Relaxed surfaces of MnFeF5 (C2/c)

Miller indices refer to the conventional cell with roughly a = 8.6 Å, b = 6.3 Å, c = 7.5 Å, beta = 115.5°. A slab's termination, or an adsorbate's site, needn't be the most stable one. Unless it was free, the lattice is the bulk crystal's, which may come from another functional.

A (11-2) slab (40 F, 8 Fe and 8 Mn atoms), relaxed in r2SCAN+U:
56
Lattice="5.359 0 0 -0.6655 10.672 0 0 0 26.517" pbc="T T F"
F 2.408 2.633 7.136
F 0.271 0.146 7.263
F 2.233 5.445 8.068
F 4.945 5.449 8.134
Fe 1.363 1.433 8.171
F -0.146 2.617 8.244
F -0.248 8.121 8.2
F 2.816 0.146 8.268
Mn 3.59 3.844 8.383
Fe 0.925 6.685 8.558
Mn 3.77 9.668 8.566
F 2.301 8.001 9.018
F 2.254 2.463 9.645
F 0.469 0.375 9.725
F 4.037 4.174 10.46
F 0.814 6.457 10.477
F 3.405 9.591 10.806
F 3.641 6.599 11.369
Mn 2.183 7.99 11.406
F 0.556 9.169 11.536
Fe 0.112 0.062 11.603
F 4.241 1.506 11.73
Mn 2.672 2.797 11.684
F 1.118 4.114 11.737
Fe 5.01 5.317 11.711
F 1.495 1.172 12.298
F 3.925 4.264 12.983
F 0.44 6.363 13.097
F 2.596 8.257 13.42
F 4.47 10.356 13.534
F 2.206 2.776 14.219
Mn 1.029 1.151 14.833
F 4.819 2.443 14.787
Fe 3.384 9.304 14.806
F 1.918 10.506 14.78
Fe 3.589 3.886 14.914
F 2.48 5.451 14.981
Mn 0.853 6.63 15.111
F 4.754 8.021 15.148
F 4.99 5.029 15.711
F 2.222 8.163 16.04
F 4.358 10.446 16.057
F 3.233 3.574 16.792
F 1.448 1.485 16.872
F 0.735 6.619 17.499
Mn 4.625 4.952 17.951
Fe 2.111 7.935 17.959
Mn 0.111 0.104 18.134
F 0.886 3.803 18.249
F 3.848 1.331 18.273
Fe 2.339 2.515 18.346
F 3.284 6.499 18.317
F 0.803 9.175 18.449
F 3.45 9.171 18.383
F 3.43 3.802 19.254
F 1.293 1.316 19.381

A (10-2) slab (60 F, 12 Fe and 12 Mn atoms), relaxed in r2SCAN+U:
84
Lattice="6.2985 0 0 0 15.6037 0 0 0 24.398" pbc="T T F"
F 6.103 1.837 7.126
F 0.195 9.639 7.126
F 6.276 5.908 7.169
F 0.023 13.71 7.169
F 2.049 7.692 7.369
F 4.25 15.494 7.369
F 3.941 3.907 7.465
F 2.357 11.709 7.465
Fe 0.206 7.775 7.617
Fe 6.092 15.577 7.617
Mn 5.961 3.877 7.676
Mn 0.337 11.679 7.676
F 1.592 0.091 8.074
F 4.707 7.893 8.074
F 1.371 3.7 8.716
F 4.927 11.501 8.716
Fe 3.208 3.872 9.241
Fe 3.09 11.674 9.241
Mn 3.043 7.78 9.271
Mn 3.255 15.582 9.271
F 3.455 1.993 9.44
F 2.998 5.755 9.38
F 2.843 9.794 9.44
F 3.301 13.557 9.38
F 0.702 7.743 9.491
F 5.596 15.545 9.491
F 5.153 4.059 9.698
F 1.145 11.86 9.698
F 4.322 7.662 11.001
F 1.977 15.464 11.001
F 0.329 1.902 11.086
F 5.97 9.704 11.086
F 2.457 3.849 11.154
F 3.841 11.65 11.154
Mn 0.228 3.916 11.342
Mn 6.07 11.718 11.342
Fe 0.053 0.038 11.356
F 0.146 5.944 11.373
Fe 6.245 7.839 11.356
F 6.153 13.746 11.373
F 4.533 0.274 11.823
F 1.765 8.075 11.823
F 4.915 3.636 12.575
F 1.384 11.438 12.575
Fe 3.096 3.872 13.042
F 3.295 5.767 13.025
Fe 3.203 11.674 13.042
F 3.003 13.569 13.025
Mn 3.378 7.795 13.056
Mn 2.921 15.597 13.056
F 0.692 0.061 13.244
F 5.606 7.863 13.244
F 2.821 2.007 13.312
F 3.478 9.809 13.312
F 1.173 4.049 13.397
F 5.126 11.851 13.397
F 2.004 7.653 14.7
F 4.294 15.455 14.7
F 3.852 3.968 14.907
F 2.447 11.77 14.907
F 5.992 1.917 14.958
F 6.147 5.956 15.018
F 0.306 9.719 14.958
F 0.152 13.758 15.018
Mn 6.193 3.931 15.127
Mn 0.106 11.733 15.127
Fe 6.239 0.038 15.157
Fe 0.059 7.84 15.157
F 1.778 0.21 15.682
F 4.521 8.012 15.682
F 1.557 3.818 16.324
F 4.741 11.62 16.324
Mn 3.487 0.033 16.722
Mn 2.812 7.834 16.722
Fe 3.355 3.937 16.781
Fe 2.943 11.739 16.781
F 5.506 0.003 16.933
F 0.792 7.805 16.933
F 5.198 4.02 17.029
F 1.101 11.821 17.029
F 3.127 5.803 17.229
F 3.172 13.605 17.229
F 3.344 2.072 17.272
F 2.954 9.874 17.272

A (010) slab (40 F, 8 Fe and 8 Mn atoms), relaxed in r2SCAN+U:
56
Lattice="7.5005 0 0 3.7143 7.8018 0 0 0 26.2495" pbc="T T F"
F 7.504 0.069 7.071
F 7.461 7.732 7.071
Mn 1.875 0 7.718
F 5.404 2.206 7.87
F 9.561 5.596 7.87
Mn 5.625 0 7.979
F 2.016 2.121 8.008
F 7.483 3.901 8.044
F 5.449 5.681 8.008
Fe 5.63 3.903 8.566
Fe 9.335 3.899 8.566
F 3.732 3.901 9.153
F 6.95 0.307 9.622
F 8.015 7.495 9.622
F 5.976 3.861 10.401
F 8.989 3.941 10.401
F 1.875 0 10.794
F 3.828 1.897 11.214
F 3.637 5.905 11.214
Fe 0.01 0.014 11.396
Fe 7.455 7.788 11.396
Mn 3.732 3.901 11.499
F 7.557 1.899 11.768
F 7.408 5.903 11.768
Mn 7.483 3.901 11.963
F 5.625 0 12.115
F 2.217 3.708 12.925
F 5.247 4.094 12.925
F 3.39 0.193 13.325
F 4.075 7.609 13.325
F 7.483 3.901 14.135
Mn 5.625 0 14.286
F 5.551 2.002 14.481
F 9.414 5.8 14.481
Mn 1.875 0 14.75
Fe 1.867 3.915 14.854
Fe 5.598 3.887 14.854
F 1.779 2.004 15.035
F 5.685 5.798 15.035
F 3.732 3.901 15.456
F 7.132 0.04 15.848
F 7.833 7.761 15.848
F 6.158 3.594 16.627
F 8.807 4.208 16.627
F 1.875 0 17.097
Fe 3.773 0.002 17.683
Fe 11.192 7.8 17.683
F 5.625 0 18.206
F 3.592 1.78 18.242
F 3.873 6.022 18.242
Mn 7.483 3.901 18.27
F 7.704 1.695 18.379
F 7.261 6.107 18.379
Mn 3.732 3.901 18.532
F 5.604 3.831 19.178
F 9.361 3.97 19.178

A (110) slab (30 F, 6 Fe and 6 Mn atoms), relaxed in r2SCAN+U with the first 16 atoms held:
42
Lattice="5.359 0 0 2.6496 7.0169 0 0 0 29.3224" pbc="T T F"
Mn 2.052 3.215 12.041
Mn 3.634 6.626 12.381
F 2.513 1.434 13.086
F 5.909 3.693 13.295
F 3.329 4.339 13.298
F 4.856 0.082 13.655
F 4.973 6.12 14.155
Fe 3.369 0.713 14.661
Fe 4.693 4.222 14.661
F 4.414 2.323 15.168
F 1.881 1.344 15.667
F 6.058 4.104 16.024
F 3.478 4.75 16.027
F 6.874 7.009 16.237
Mn 5.753 1.817 16.942
Mn 1.976 5.228 17.282
F 4.566 2.769 8.051
F 6.99 5.077 8.237
F 1.667 2.078 8.771
Mn 3.026 3.807 8.766
F 4.444 5.406 9.041
F 4.287 0.443 9.375
Fe 5.342 2.038 9.614
Fe 6.141 5.739 9.814
F 6.082 3.769 10.408
F 3.631 2.838 10.562
F 2.425 5.44 10.997
F 0.678 1.386 11.279
F 5.331 6.311 11.402
F 4.056 2.132 17.921
F 0.7 0.04 18.044
F 1.603 3.003 18.325
F 5.756 5.605 18.76
F 3.305 4.674 18.914
Fe 3.246 2.704 19.508
Fe 4.045 6.405 19.708
F 2.45 0.984 19.947
F 4.943 3.038 20.282
Mn 6.361 4.636 20.556
F 7.72 6.366 20.551
F 2.397 3.366 21.085
F 4.821 5.674 21.272
